Relaxed structures from a DFT study of the reaction Ge-H* + Hf(NMe2)4 → Ge-Hf(NMe2)3* + HNMe2 (ligand exchange on a hydrogen-ended surface) on Ge(100)-(2×1), with one H on each dimer atom

They can include metastable forms and reference structures, such as a clean host or a free molecule. Learned potentials proposed many of the starting structures, and made any amorphous part.

A slab (C8Ge56H48HfN4), relaxed in r2SCAN+rVV10 with the first 32 atoms held:
117
Lattice="11.3135 0 0 0 11.3135 0 0 0 30" pbc="T T F"
H 3.677 0.849 6.007
H 9.331 0.846 6
H 4.808 1.98 6.007
H 10.467 1.982 6
H 0.846 3.674 6
H 6.505 3.677 6.007
H 1.982 4.811 6
H 7.637 4.808 6.007
H 3.674 6.503 6
H 9.334 6.505 6.007
H 4.811 7.639 6
H 10.465 7.637 6.007
H 0.849 9.334 6.007
H 6.503 9.331 6
H 1.98 10.465 6.007
H 7.639 10.467 6
Ge 2.828 0 6.937
Ge 8.485 0 6.937
Ge 0 2.828 6.937
Ge 5.657 2.828 6.937
Ge 2.828 5.657 6.937
Ge 8.485 5.657 6.937
Ge 0 8.485 6.937
Ge 5.657 8.485 6.937
Ge 1.414 1.414 8.352
Ge 7.071 1.414 8.352
Ge 4.243 4.243 8.352
Ge 9.899 4.243 8.352
Ge 1.414 7.071 8.352
Ge 7.071 7.071 8.352
Ge 4.243 9.899 8.352
Ge 9.899 9.899 8.352
Ge 11.294 0.021 9.759
Ge 8.507 2.805 9.756
Ge 2.804 2.851 9.757
Ge 0.02 5.639 9.757
Ge 5.635 5.682 9.758
Ge 2.85 8.463 9.759
Ge 8.462 8.505 9.76
Ge 5.682 11.288 9.755
Ge 4.243 1.41 11.074
Ge 7.075 4.245 11.08
Ge 9.898 7.072 11.09
Ge 1.416 9.898 11.088
Ge 9.898 1.41 11.252
Ge 1.414 4.25 11.25
Ge 4.246 7.077 11.256
Ge 7.066 9.893 11.256
Ge 5.651 2.832 12.428
Ge 2.843 11.306 12.444
Ge 8.488 5.652 12.452
Ge 11.306 8.492 12.453
Ge -0.001 2.833 12.701
Ge 2.829 5.667 12.711
Ge 5.656 8.484 12.732
Ge 8.481 11.306 12.71
Ge 1.502 1.34 13.97
Ge 6.981 1.496 13.976
Ge 4.327 4.166 13.989
Ge 9.822 4.316 14.009
Ge 7.16 6.981 14.013
Ge 1.33 7.161 14.003
Ge 9.97 9.816 14.021
Ge 4.159 9.982 14.034
Ge 3.349 2.312 15.244
Ge 7.953 3.335 15.249
Ge 0.526 10.818 15.244
Ge 5.122 0.56 15.258
Ge 6.194 5.109 15.258
Ge 10.793 6.179 15.265
Ge 9.024 7.932 15.278
Ge 2.27 9.031 15.275
H 5.27 7.912 16.523
H 5.516 0.246 16.711
H 2.965 2.688 16.686
H 8.313 2.901 16.68
H 5.808 5.474 16.7
H 11.18 5.815 16.711
H 8.66 8.253 16.743
H 2.603 8.652 16.728
H 0.18 11.265 16.672
H 6.527 9.114 16.862
C 5.683 8.577 17.302
H 8.773 10.752 17.32
H 4.898 9.315 17.532
H 10.767 9.146 17.556
H 7.622 5.086 18.112
H 9.34 4.657 18.155
H 4.499 6.439 18.386
C 8.634 10.628 18.408
N 6.084 7.84 18.474
C 10.534 9.168 18.634
H 7.561 10.735 18.61
C 8.473 4.931 18.776
H 9.148 0.153 18.9
N 9.122 9.348 18.872
C 4.95 7.166 19.079
H 10.882 8.225 19.06
H 11.128 9.984 19.072
H 8.251 4.063 19.416
H 4.159 7.874 19.371
N 8.732 6.121 19.55
Hf 7.823 7.934 19.546
H 10.779 5.723 19.933
H 5.252 6.617 19.977
C 9.842 5.945 20.466
H 10.003 6.851 21.062
H 9.66 5.12 21.171
H 7.786 10.392 21.406
N 7.381 8.334 21.5
H 6.946 6.332 21.963
C 7.437 9.64 22.119
C 6.936 7.32 22.432
H 6.452 9.96 22.49
H 5.915 7.511 22.795
H 8.127 9.655 22.977
H 7.589 7.27 23.317

A slab (C8Ge56H48HfN4), relaxed in r2SCAN+rVV10 with the first 32 atoms held:
117
Lattice="11.3135 0 0 0 11.3135 0 0 0 30" pbc="T T F"
H 3.677 0.849 6.007
H 9.331 0.846 6
H 4.808 1.98 6.007
H 10.467 1.982 6
H 0.846 3.674 6
H 6.505 3.677 6.007
H 1.982 4.811 6
H 7.637 4.808 6.007
H 3.674 6.503 6
H 9.334 6.505 6.007
H 4.811 7.639 6
H 10.465 7.637 6.007
H 0.849 9.334 6.007
H 6.503 9.331 6
H 1.98 10.465 6.007
H 7.639 10.467 6
Ge 2.828 0 6.937
Ge 8.485 0 6.937
Ge 0 2.828 6.937
Ge 5.657 2.828 6.937
Ge 2.828 5.657 6.937
Ge 8.485 5.657 6.937
Ge 0 8.485 6.937
Ge 5.657 8.485 6.937
Ge 1.414 1.414 8.352
Ge 7.071 1.414 8.352
Ge 4.243 4.243 8.352
Ge 9.899 4.243 8.352
Ge 1.414 7.071 8.352
Ge 7.071 7.071 8.352
Ge 4.243 9.899 8.352
Ge 9.899 9.899 8.352
Ge 11.29 0.023 9.758
Ge 8.507 2.808 9.758
Ge 2.805 2.851 9.757
Ge 0.019 5.636 9.759
Ge 5.636 5.678 9.759
Ge 2.852 8.463 9.756
Ge 8.464 8.505 9.759
Ge 5.681 11.288 9.757
Ge 4.244 1.413 11.077
Ge 7.073 4.244 11.088
Ge 9.897 7.07 11.09
Ge 1.415 9.899 11.078
Ge 9.895 1.414 11.255
Ge 1.411 4.243 11.252
Ge 4.246 7.073 11.253
Ge 7.073 9.897 11.256
Ge 2.829 0.001 12.437
Ge 5.659 2.822 12.44
Ge 0.004 8.488 12.442
Ge 8.482 5.659 12.46
Ge 11.307 2.831 12.713
Ge 2.828 5.66 12.705
Ge 5.661 8.485 12.719
Ge 8.486 11.311 12.718
Ge 1.492 1.331 13.99
Ge 6.986 1.493 14.007
Ge 4.323 4.159 13.983
Ge 9.815 4.325 14.017
Ge 7.155 6.992 14.026
Ge 1.336 7.154 13.997
Ge 9.984 9.812 14.003
Ge 4.159 9.986 13.996
Ge 3.348 2.306 15.244
Ge 5.108 0.542 15.255
Ge 7.946 3.354 15.271
Ge 6.173 5.116 15.26
Ge 10.791 6.194 15.263
Ge 9.027 7.958 15.277
Ge 2.304 9.016 15.256
Ge 0.536 10.783 15.256
H 5.454 0.186 16.708
H 2.972 2.686 16.688
H 8.316 2.963 16.713
H 5.745 5.469 16.694
H 11.186 5.827 16.705
H 8.708 8.356 16.731
H 2.705 8.629 16.69
H 8.12 10.792 16.716
H 0.166 11.184 16.694
H 8.616 5.527 17.494
H 6.356 9.098 17.469
C 8.305 10.977 17.79
H 9.351 11.267 17.904
H 7.365 6.655 18.026
H 0.077 8.306 18.018
H 7.677 0.522 18.073
C 8.128 5.961 18.385
H 1.124 9.686 18.378
C 6.63 9.404 18.494
N 8.014 9.817 18.591
C 0.622 8.815 18.824
H 5.94 10.206 18.793
H 7.613 5.132 18.896
H 10.622 5.214 18.94
N 9.073 6.628 19.242
H 1.409 8.126 19.171
H 6.431 8.548 19.156
C 10.073 5.712 19.754
Hf 9.105 8.596 19.801
N 11.04 9.204 19.895
H 9.624 4.921 20.374
H 10.809 6.242 20.368
H 0.903 10.817 20.589
C 0.43 9.893 20.955
H 1.23 9.269 21.382
H 7.567 10.713 21.389
N 8.347 8.786 21.677
H 11.056 10.158 21.759
C 7.629 9.945 22.164
H 8.954 6.87 22.289
H 6.603 9.691 22.47
C 8.42 7.741 22.677
H 7.42 7.405 22.989
H 8.125 10.39 23.04
H 8.946 8.081 23.581

A slab (C8Ge56H48HfN4), relaxed in r2SCAN+rVV10 with the first 32 atoms held:
117
Lattice="11.3135 0 0 0 11.3135 0 0 0 30" pbc="T T F"
H 3.677 0.849 6.007
H 9.331 0.846 6
H 4.808 1.98 6.007
H 10.467 1.982 6
H 0.846 3.674 6
H 6.505 3.677 6.007
H 1.982 4.811 6
H 7.637 4.808 6.007
H 3.674 6.503 6
H 9.334 6.505 6.007
H 4.811 7.639 6
H 10.465 7.637 6.007
H 0.849 9.334 6.007
H 6.503 9.331 6
H 1.98 10.465 6.007
H 7.639 10.467 6
Ge 2.828 0 6.937
Ge 8.485 0 6.937
Ge 0 2.828 6.937
Ge 5.657 2.828 6.937
Ge 2.828 5.657 6.937
Ge 8.485 5.657 6.937
Ge 0 8.485 6.937
Ge 5.657 8.485 6.937
Ge 1.414 1.414 8.352
Ge 7.071 1.414 8.352
Ge 4.243 4.243 8.352
Ge 9.899 4.243 8.352
Ge 1.414 7.071 8.352
Ge 7.071 7.071 8.352
Ge 4.243 9.899 8.352
Ge 9.899 9.899 8.352
Ge 11.29 0.021 9.756
Ge 8.506 2.806 9.757
Ge 2.807 2.851 9.758
Ge 0.021 5.635 9.758
Ge 5.634 5.68 9.756
Ge 2.853 8.463 9.757
Ge 8.464 8.507 9.76
Ge 5.68 11.291 9.759
Ge 4.243 1.415 11.083
Ge 7.069 4.243 11.081
Ge 9.899 7.071 11.088
Ge 1.414 9.898 11.078
Ge 9.893 1.408 11.252
Ge 1.413 4.243 11.253
Ge 4.249 7.076 11.253
Ge 7.073 9.899 11.258
Ge 2.824 0 12.439
Ge 5.66 2.827 12.444
Ge 8.477 5.658 12.445
Ge 0.005 8.486 12.445
Ge 11.306 2.823 12.703
Ge 2.833 5.662 12.704
Ge 5.663 8.487 12.723
Ge 8.484 11.31 12.725
Ge 1.487 1.33 13.993
Ge 6.984 1.497 14.014
Ge 4.326 4.168 13.99
Ge 9.81 4.317 13.988
Ge 7.164 6.993 14.02
Ge 1.342 7.155 13.999
Ge 9.987 9.809 14.009
Ge 4.157 9.987 13.997
Ge 3.341 2.315 15.24
Ge 10.797 6.165 15.239
Ge 5.096 0.551 15.25
Ge 7.953 3.362 15.269
Ge 6.182 5.128 15.265
Ge 9.042 7.942 15.277
Ge 2.306 9.017 15.266
Ge 0.534 10.782 15.266
H 5.419 0.2 16.707
H 2.963 2.692 16.684
H 8.339 2.982 16.711
H 5.781 5.501 16.704
H 11.188 5.734 16.661
H 8.704 8.309 16.737
H 2.713 8.641 16.701
H 0.15 11.167 16.706
H 6.244 8.796 16.871
H 7.9 10.62 16.954
H 0.386 8.5 17.754
H 8.671 6.229 17.883
C 6.176 8.849 17.973
C 7.796 10.622 18.054
H 5.329 9.512 18.205
H 7.058 0.083 18.305
H 5.934 7.848 18.341
H 7.533 5.023 18.488
H 10.966 7.059 18.475
H 8.76 10.929 18.472
N 7.408 9.323 18.56
C 8.444 5.586 18.742
C 0.123 8.017 18.711
H 9.265 4.858 18.834
H 0.193 10.684 19.067
H 1.07 7.801 19.23
N 10.558 8.84 19.508
N 8.267 6.369 19.948
Hf 8.608 8.377 19.912
C 11.201 10.066 19.927
H 0.795 9.868 20.519
H 10.526 10.665 20.546
H 6.962 4.998 20.892
C 7.903 5.538 21.075
H 8.674 4.781 21.288
H 6.605 10.494 21.276
N 8.182 9.195 21.712
H 7.769 6.145 21.973
C 7.221 10.191 22.124
H 9.773 8.029 22.454
H 7.713 11.088 22.529
C 9.035 8.763 22.803
H 6.552 9.808 22.909
H 9.596 9.602 23.242
H 8.46 8.29 23.612

A slab (C8Ge56H48HfN4), relaxed in r2SCAN+rVV10 with the first 32 atoms held:
117
Lattice="11.3135 0 0 0 11.3135 0 0 0 30" pbc="T T F"
H 3.677 0.848 6.007
H 9.331 0.846 6
H 4.808 1.98 6.007
H 10.467 1.982 6
H 0.846 3.674 6
H 6.505 3.677 6.007
H 1.982 4.811 6
H 7.637 4.808 6.007
H 3.674 6.503 6
H 9.334 6.505 6.007
H 4.811 7.639 6
H 10.465 7.637 6.007
H 0.848 9.334 6.007
H 6.503 9.331 6
H 1.98 10.465 6.007
H 7.639 10.467 6
Ge 2.828 0 6.937
Ge 8.485 0 6.937
Ge 0 2.828 6.937
Ge 5.657 2.828 6.937
Ge 2.828 5.657 6.937
Ge 8.485 5.657 6.937
Ge 0 8.485 6.937
Ge 5.657 8.485 6.937
Ge 1.414 1.414 8.352
Ge 7.071 1.414 8.352
Ge 4.243 4.243 8.352
Ge 9.899 4.243 8.352
Ge 1.414 7.071 8.352
Ge 7.071 7.071 8.352
Ge 4.243 9.899 8.352
Ge 9.899 9.899 8.352
Ge 11.291 0.02 9.759
Ge 8.508 2.804 9.757
Ge 2.807 2.85 9.757
Ge 0.02 5.637 9.757
Ge 5.634 5.68 9.757
Ge 2.851 8.464 9.758
Ge 8.463 8.51 9.758
Ge 5.682 11.289 9.756
Ge 4.245 1.41 11.077
Ge 7.07 4.242 11.078
Ge 9.9 7.076 11.084
Ge 1.414 9.899 11.086
Ge 1.411 4.242 11.248
Ge 9.896 1.408 11.255
Ge 4.245 7.075 11.254
Ge 7.075 9.903 11.258
Ge 5.66 2.821 12.435
Ge 8.479 5.662 12.435
Ge 2.833 11.312 12.442
Ge 0 8.487 12.452
Ge 8.487 -0.001 12.729
Ge 11.31 2.825 12.705
Ge 2.825 5.659 12.702
Ge 5.662 8.489 12.717
Ge 1.496 1.331 13.992
Ge 6.988 1.504 14.013
Ge 4.319 4.157 13.974
Ge 9.812 4.327 13.981
Ge 7.158 6.993 14.005
Ge 1.336 7.15 14.003
Ge 9.983 9.81 14.022
Ge 4.166 9.985 14.004
Ge 3.35 2.31 15.248
Ge 6.168 5.125 15.236
Ge 5.112 0.547 15.26
Ge 7.948 3.386 15.25
Ge 10.788 6.17 15.251
Ge 9.024 7.939 15.28
Ge 2.31 9.011 15.261
Ge 0.549 10.779 15.259
H 5.473 0.188 16.712
H 2.974 2.696 16.689
H 8.326 3.072 16.705
H 5.757 5.461 16.678
H 11.174 5.744 16.678
H 8.646 8.311 16.729
H 2.692 8.639 16.706
H 0.21 11.169 16.705
H 7.923 0.542 16.755
H 6.157 7.973 16.8
H 9.149 10.67 17.229
C 8.632 0.267 17.552
H 9.386 1.069 17.606
H 5.717 9.455 17.667
C 5.94 8.395 17.796
H 0.166 8.212 17.874
H 7.7 6.295 18.095
H 5.032 7.893 18.161
H 10.198 7.182 18.525
H 6.534 1.595 18.594
N 7.043 8.225 18.709
N 7.964 0.058 18.821
C 10.929 7.948 18.794
H 0.557 10.41 18.88
C 7.34 6.835 18.987
C 7.31 1.253 19.297
H 8.021 2.086 19.416
H 6.459 6.296 19.364
N 10.283 9.099 19.375
H 0.346 7.491 19.48
Hf 8.298 9.535 19.619
C 11.243 10.122 19.738
H 8.122 6.749 19.755
H 10.736 11.029 20.085
H 6.837 1.069 20.263
H 0.605 9.79 20.541
H 5.806 9.016 21.323
N 7.794 9.635 21.588
C 6.487 9.313 22.124
H 9.707 10.234 22.222
C 8.722 10.005 22.636
H 6.042 10.172 22.647
H 6.539 8.486 22.848
H 8.376 10.891 23.189
H 8.854 9.194 23.368

A slab (C6Ge56H41HfN3), relaxed in r2SCAN+rVV10 with the first 32 atoms held:
107
Lattice="11.3135 0 0 0 11.3135 0 0 0 30" pbc="T T F"
H 3.677 0.849 6.007
H 9.331 0.846 6
H 4.808 1.98 6.007
H 10.467 1.982 6
H 0.846 3.674 6
H 6.505 3.677 6.007
H 1.982 4.811 6
H 7.637 4.808 6.007
H 3.674 6.503 6
H 9.334 6.505 6.007
H 4.811 7.639 6
H 10.465 7.637 6.007
H 0.849 9.334 6.007
H 6.503 9.331 6
H 1.98 10.465 6.007
H 7.639 10.467 6
Ge 2.828 0 6.937
Ge 8.485 0 6.937
Ge 0 2.828 6.937
Ge 5.657 2.828 6.937
Ge 2.828 5.657 6.937
Ge 8.485 5.657 6.937
Ge 0 8.485 6.937
Ge 5.657 8.485 6.937
Ge 1.414 1.414 8.352
Ge 7.071 1.414 8.352
Ge 4.243 4.243 8.352
Ge 9.899 4.243 8.352
Ge 1.414 7.071 8.352
Ge 7.071 7.071 8.352
Ge 4.243 9.899 8.352
Ge 9.899 9.899 8.352
Ge 11.29 0.024 9.758
Ge 8.506 2.804 9.76
Ge 2.807 2.851 9.756
Ge 0.02 5.639 9.755
Ge 5.634 5.679 9.759
Ge 2.848 8.464 9.761
Ge 8.461 8.507 9.757
Ge 5.684 11.288 9.754
Ge 4.249 1.413 11.073
Ge 7.073 4.246 11.086
Ge 9.897 7.073 11.083
Ge 1.405 9.898 11.088
Ge 1.414 4.248 11.245
Ge 9.895 1.409 11.258
Ge 4.245 7.074 11.257
Ge 7.07 9.897 11.256
Ge 5.657 2.828 12.44
Ge 8.489 5.66 12.448
Ge 2.838 11.311 12.43
Ge 11.293 8.493 12.455
Ge 11.312 2.84 12.7
Ge 2.822 5.662 12.709
Ge 5.67 8.474 12.722
Ge 8.489 11.297 12.724
Ge 1.501 1.341 13.966
Ge 6.991 1.492 13.994
Ge 4.327 4.167 13.995
Ge 9.83 4.338 14.004
Ge 7.206 7.017 14.018
Ge 1.311 7.152 13.994
Ge 9.94 9.776 14.045
Ge 4.163 9.976 13.997
Ge 5.115 0.541 15.243
Ge 3.351 2.305 15.245
Ge 7.961 3.358 15.241
Ge 6.207 5.131 15.229
Ge 2.273 9.026 15.23
Ge 0.529 10.798 15.212
Ge 10.746 6.23 15.267
Ge 8.954 8.002 15.462
H 5.477 0.17 16.693
H 2.97 2.669 16.693
H 8.324 2.989 16.697
H 5.851 5.451 16.693
H 11.221 5.787 16.668
H 2.587 8.673 16.696
H 0.269 11.212 16.671
H 4.825 7.593 16.87
H 5.86 9.022 16.871
C 5.346 8.301 17.529
H 9.374 0.414 17.694
Hf 8.121 8.369 18.091
H 4.589 8.866 18.09
H 10.113 10.171 18.054
H 8.557 5.704 18.353
N 6.291 7.63 18.403
C 9.387 10.91 18.427
H 6.991 0.795 18.456
N 8.077 10.307 18.585
H 5.116 5.914 18.75
H 10.255 5.508 18.785
C 9.311 5.961 19.112
C 7.095 11.228 19.105
H 6.12 10.744 19.18
C 5.663 6.691 19.301
N 9.431 7.404 19.259
H 9.778 11.303 19.376
H 6.413 6.204 19.926
H 0.117 7.422 19.922
H 4.942 7.194 19.96
H 7.379 0.273 20.104
H 9.005 5.482 20.052
C 10.438 7.787 20.22
H 10.486 8.873 20.309
H 10.22 7.374 21.214

A slab (C6Ge56H41HfN3), relaxed in r2SCAN+rVV10 with the first 32 atoms held:
107
Lattice="11.3135 0 0 0 11.3135 0 0 0 30" pbc="T T F"
H 3.677 0.849 6.007
H 9.331 0.846 6
H 4.808 1.98 6.007
H 10.467 1.982 6
H 0.846 3.674 6
H 6.505 3.677 6.007
H 1.982 4.811 6
H 7.637 4.808 6.007
H 3.674 6.503 6
H 9.334 6.505 6.007
H 4.811 7.639 6
H 10.465 7.637 6.007
H 0.849 9.334 6.007
H 6.503 9.331 6
H 1.98 10.465 6.007
H 7.639 10.467 6
Ge 2.828 0 6.937
Ge 8.485 0 6.937
Ge 0 2.828 6.937
Ge 5.657 2.828 6.937
Ge 2.828 5.657 6.937
Ge 8.485 5.657 6.937
Ge 0 8.485 6.937
Ge 5.657 8.485 6.937
Ge 1.414 1.414 8.352
Ge 7.071 1.414 8.352
Ge 4.243 4.243 8.352
Ge 9.899 4.243 8.352
Ge 1.414 7.071 8.352
Ge 7.071 7.071 8.352
Ge 4.243 9.899 8.352
Ge 9.899 9.899 8.352
Ge 11.291 0.023 9.758
Ge 8.507 2.804 9.76
Ge 2.807 2.851 9.755
Ge 0.02 5.639 9.755
Ge 5.635 5.679 9.759
Ge 2.848 8.464 9.761
Ge 8.462 8.507 9.757
Ge 5.684 11.287 9.754
Ge 4.25 1.413 11.072
Ge 7.074 4.245 11.086
Ge 9.897 7.073 11.083
Ge 1.406 9.898 11.088
Ge 1.414 4.247 11.245
Ge 9.895 1.408 11.259
Ge 4.245 7.073 11.256
Ge 7.071 9.897 11.256
Ge 5.656 2.827 12.439
Ge 8.489 5.659 12.448
Ge 2.839 11.311 12.429
Ge 11.294 8.492 12.455
Ge 11.312 2.838 12.7
Ge 2.822 5.661 12.709
Ge 5.67 8.474 12.721
Ge 8.489 11.296 12.725
Ge 1.502 1.34 13.966
Ge 6.99 1.49 13.994
Ge 4.326 4.165 13.993
Ge 9.83 4.337 14.004
Ge 7.204 7.016 14.018
Ge 1.311 7.15 13.994
Ge 9.941 9.774 14.045
Ge 4.164 9.976 13.995
Ge 5.114 0.54 15.245
Ge 3.35 2.305 15.246
Ge 7.96 3.357 15.241
Ge 6.206 5.13 15.228
Ge 2.275 9.026 15.228
Ge 0.53 10.796 15.21
Ge 10.746 6.229 15.267
Ge 8.953 8 15.461
H 5.478 0.169 16.694
H 2.964 2.673 16.693
H 8.323 2.987 16.697
H 5.847 5.449 16.69
H 11.221 5.786 16.668
H 2.595 8.675 16.693
H 0.273 11.212 16.669
H 4.808 7.586 16.895
H 5.834 9.021 16.899
C 5.333 8.29 17.555
H 9.378 0.4 17.677
H 10.113 10.154 18.027
Hf 8.122 8.355 18.09
H 4.579 8.843 18.132
H 8.54 5.685 18.368
N 6.293 7.615 18.409
C 9.392 10.893 18.407
H 7.003 0.79 18.469
N 8.081 10.295 18.571
H 5.141 5.881 18.744
H 10.246 5.482 18.765
C 9.311 5.942 19.11
C 7.106 11.215 19.107
N 9.44 7.386 19.246
H 6.129 10.735 19.181
C 5.682 6.658 19.3
H 9.79 11.282 19.355
H 6.442 6.174 19.915
H 0.136 7.389 19.875
H 4.961 7.145 19.97
H 7.397 0.247 20.109
H 9.022 5.47 20.059
C 10.467 7.764 20.188
H 10.527 8.85 20.27
H 10.263 7.359 21.189

A slab (C6Ge56H41HfN3), relaxed in r2SCAN+rVV10 with the first 32 atoms held:
107
Lattice="11.3135 0 0 0 11.3135 0 0 0 30" pbc="T T F"
H 3.677 0.849 6.007
H 9.331 0.846 6
H 4.808 1.98 6.007
H 10.467 1.982 6
H 0.846 3.674 6
H 6.505 3.677 6.007
H 1.982 4.811 6
H 7.637 4.808 6.007
H 3.674 6.503 6
H 9.334 6.505 6.007
H 4.811 7.639 6
H 10.465 7.637 6.007
H 0.849 9.334 6.007
H 6.503 9.331 6
H 1.98 10.465 6.007
H 7.639 10.467 6
Ge 2.828 0 6.937
Ge 8.485 0 6.937
Ge 0 2.828 6.937
Ge 5.657 2.828 6.937
Ge 2.828 5.657 6.937
Ge 8.485 5.657 6.937
Ge 0 8.485 6.937
Ge 5.657 8.485 6.937
Ge 1.414 1.414 8.352
Ge 7.071 1.414 8.352
Ge 4.243 4.243 8.352
Ge 9.899 4.243 8.352
Ge 1.414 7.071 8.352
Ge 7.071 7.071 8.352
Ge 4.243 9.899 8.352
Ge 9.899 9.899 8.352
Ge 11.292 0.023 9.758
Ge 8.507 2.804 9.76
Ge 2.807 2.85 9.756
Ge 0.021 5.638 9.754
Ge 5.635 5.68 9.759
Ge 2.85 8.464 9.761
Ge 8.461 8.507 9.758
Ge 5.682 11.288 9.755
Ge 4.247 1.411 11.076
Ge 7.075 4.246 11.085
Ge 9.898 7.071 11.08
Ge 1.409 9.899 11.088
Ge 1.414 4.247 11.245
Ge 9.896 1.407 11.258
Ge 4.248 7.076 11.257
Ge 7.067 9.897 11.256
Ge 5.656 2.829 12.437
Ge 8.492 5.658 12.449
Ge 11.295 8.491 12.448
Ge 2.838 11.31 12.439
Ge 11.311 2.836 12.7
Ge 2.825 5.664 12.705
Ge 5.67 8.476 12.73
Ge 8.486 11.296 12.721
Ge 1.497 1.34 13.973
Ge 6.99 1.494 13.991
Ge 4.326 4.169 13.989
Ge 9.832 4.335 14.005
Ge 7.211 7.017 14.02
Ge 1.316 7.153 13.988
Ge 9.941 9.773 14.034
Ge 4.161 9.979 14.013
Ge 5.114 0.555 15.25
Ge 3.347 2.313 15.243
Ge 7.96 3.357 15.241
Ge 6.206 5.132 15.226
Ge 2.264 9.028 15.238
Ge 0.514 10.797 15.215
Ge 10.758 6.224 15.261
Ge 8.973 7.997 15.457
H 5.486 0.215 16.706
H 2.972 2.682 16.692
H 8.32 2.98 16.696
H 5.843 5.458 16.686
H 11.234 5.792 16.665
H 4.944 7.837 16.665
H 2.575 8.66 16.702
H 0.212 11.203 16.668
H 6.11 9.152 16.802
C 5.47 8.473 17.391
H 4.725 9.099 17.901
H 8.25 5.534 18.103
Hf 8.178 8.218 18.106
H 9.881 0.17 18.251
N 6.265 7.69 18.317
H 9.906 5.072 18.493
H 4.871 6.123 18.543
H 10.421 9.824 18.484
H 7.46 0.705 18.569
N 8.345 10.112 18.734
C 9.028 5.603 18.88
C 9.713 10.581 18.851
C 5.479 6.811 19.147
H 6.368 10.715 19.066
N 9.331 6.992 19.193
C 7.383 11.1 19.167
H 8.653 5.061 19.759
H 6.129 6.217 19.791
H 4.791 7.382 19.786
H 11.303 6.671 19.863
H 9.979 10.808 19.893
H 7.541 0.061 20.219
C 10.359 7.124 20.198
H 10.545 8.176 20.419
H 10.07 6.627 21.134

A slab (C6Ge56H41HfN3), relaxed in r2SCAN+rVV10 with the first 32 atoms held:
107
Lattice="11.3135 0 0 0 11.3135 0 0 0 30" pbc="T T F"
H 3.677 0.848 6.007
H 9.331 0.846 6
H 4.808 1.98 6.007
H 10.467 1.982 6
H 0.846 3.674 6
H 6.505 3.677 6.007
H 1.982 4.811 6
H 7.637 4.808 6.007
H 3.674 6.503 6
H 9.334 6.505 6.007
H 4.811 7.639 6
H 10.465 7.637 6.007
H 0.848 9.334 6.007
H 6.503 9.331 6
H 1.98 10.465 6.007
H 7.639 10.467 6
Ge 2.828 0 6.937
Ge 8.485 0 6.937
Ge 0 2.828 6.937
Ge 5.657 2.828 6.937
Ge 2.828 5.657 6.937
Ge 8.485 5.657 6.937
Ge 0 8.485 6.937
Ge 5.657 8.485 6.937
Ge 1.414 1.414 8.352
Ge 7.071 1.414 8.352
Ge 4.243 4.243 8.352
Ge 9.899 4.243 8.352
Ge 1.414 7.071 8.352
Ge 7.071 7.071 8.352
Ge 4.243 9.899 8.352
Ge 9.899 9.899 8.352
Ge 11.29 0.021 9.759
Ge 8.506 2.808 9.762
Ge 2.807 2.851 9.756
Ge 0.019 5.636 9.754
Ge 5.634 5.679 9.759
Ge 2.853 8.463 9.76
Ge 8.463 8.51 9.758
Ge 5.682 11.288 9.755
Ge 4.245 1.41 11.075
Ge 7.072 4.248 11.089
Ge 9.899 7.073 11.081
Ge 1.411 9.896 11.085
Ge 1.409 4.243 11.246
Ge 9.894 1.409 11.257
Ge 4.249 7.075 11.258
Ge 7.073 9.903 11.257
Ge 2.828 0.001 12.436
Ge 5.66 2.819 12.439
Ge 8.479 5.676 12.45
Ge 11.312 8.479 12.449
Ge 11.306 2.832 12.705
Ge 2.82 5.659 12.7
Ge 5.674 8.484 12.722
Ge 8.494 11.301 12.73
Ge 1.488 1.331 13.99
Ge 6.991 1.495 14.013
Ge 4.316 4.16 13.973
Ge 9.817 4.342 13.989
Ge 7.197 7.03 14.036
Ge 1.322 7.139 14.005
Ge 9.953 9.76 14.021
Ge 4.162 9.981 13.991
Ge 3.344 2.31 15.245
Ge 7.942 3.392 15.238
Ge 6.172 5.143 15.215
Ge 2.3 9.01 15.241
Ge 0.525 10.765 15.226
Ge 5.102 0.542 15.251
Ge 10.745 6.213 15.262
Ge 8.973 7.999 15.458
H 5.443 0.169 16.707
H 9.141 0.733 16.693
H 2.975 2.688 16.693
H 8.308 3.083 16.703
H 5.765 5.442 16.668
H 11.176 5.737 16.667
H 2.678 8.651 16.695
H 0.199 11.127 16.686
H 7.822 10.883 16.82
C 8.506 0.198 17.414
H 7.886 0.939 17.937
H 0.135 8.739 18.108
Hf 8.765 8.787 18.111
H 5.499 7.083 18.244
N 9.291 10.702 18.325
H 10.868 0.772 18.55
H 7.159 6.54 18.47
H 0.607 7.077 18.457
H 4.968 9.503 18.563
N 6.872 8.614 18.74
C 6.402 7.244 18.845
C 0.074 7.943 18.866
H 6.268 10.588 19.089
C 10.183 0.162 19.154
N 10.001 7.626 19.179
C 5.88 9.572 19.173
H 9.622 0.847 19.806
H 10.334 5.64 19.801
H 0.619 8.3 19.751
H 10.779 10.816 19.786
H 6.176 6.968 19.885
C 9.88 6.574 20.16
H 5.592 9.402 20.22
H 8.83 6.379 20.383
H 10.381 6.844 21.1
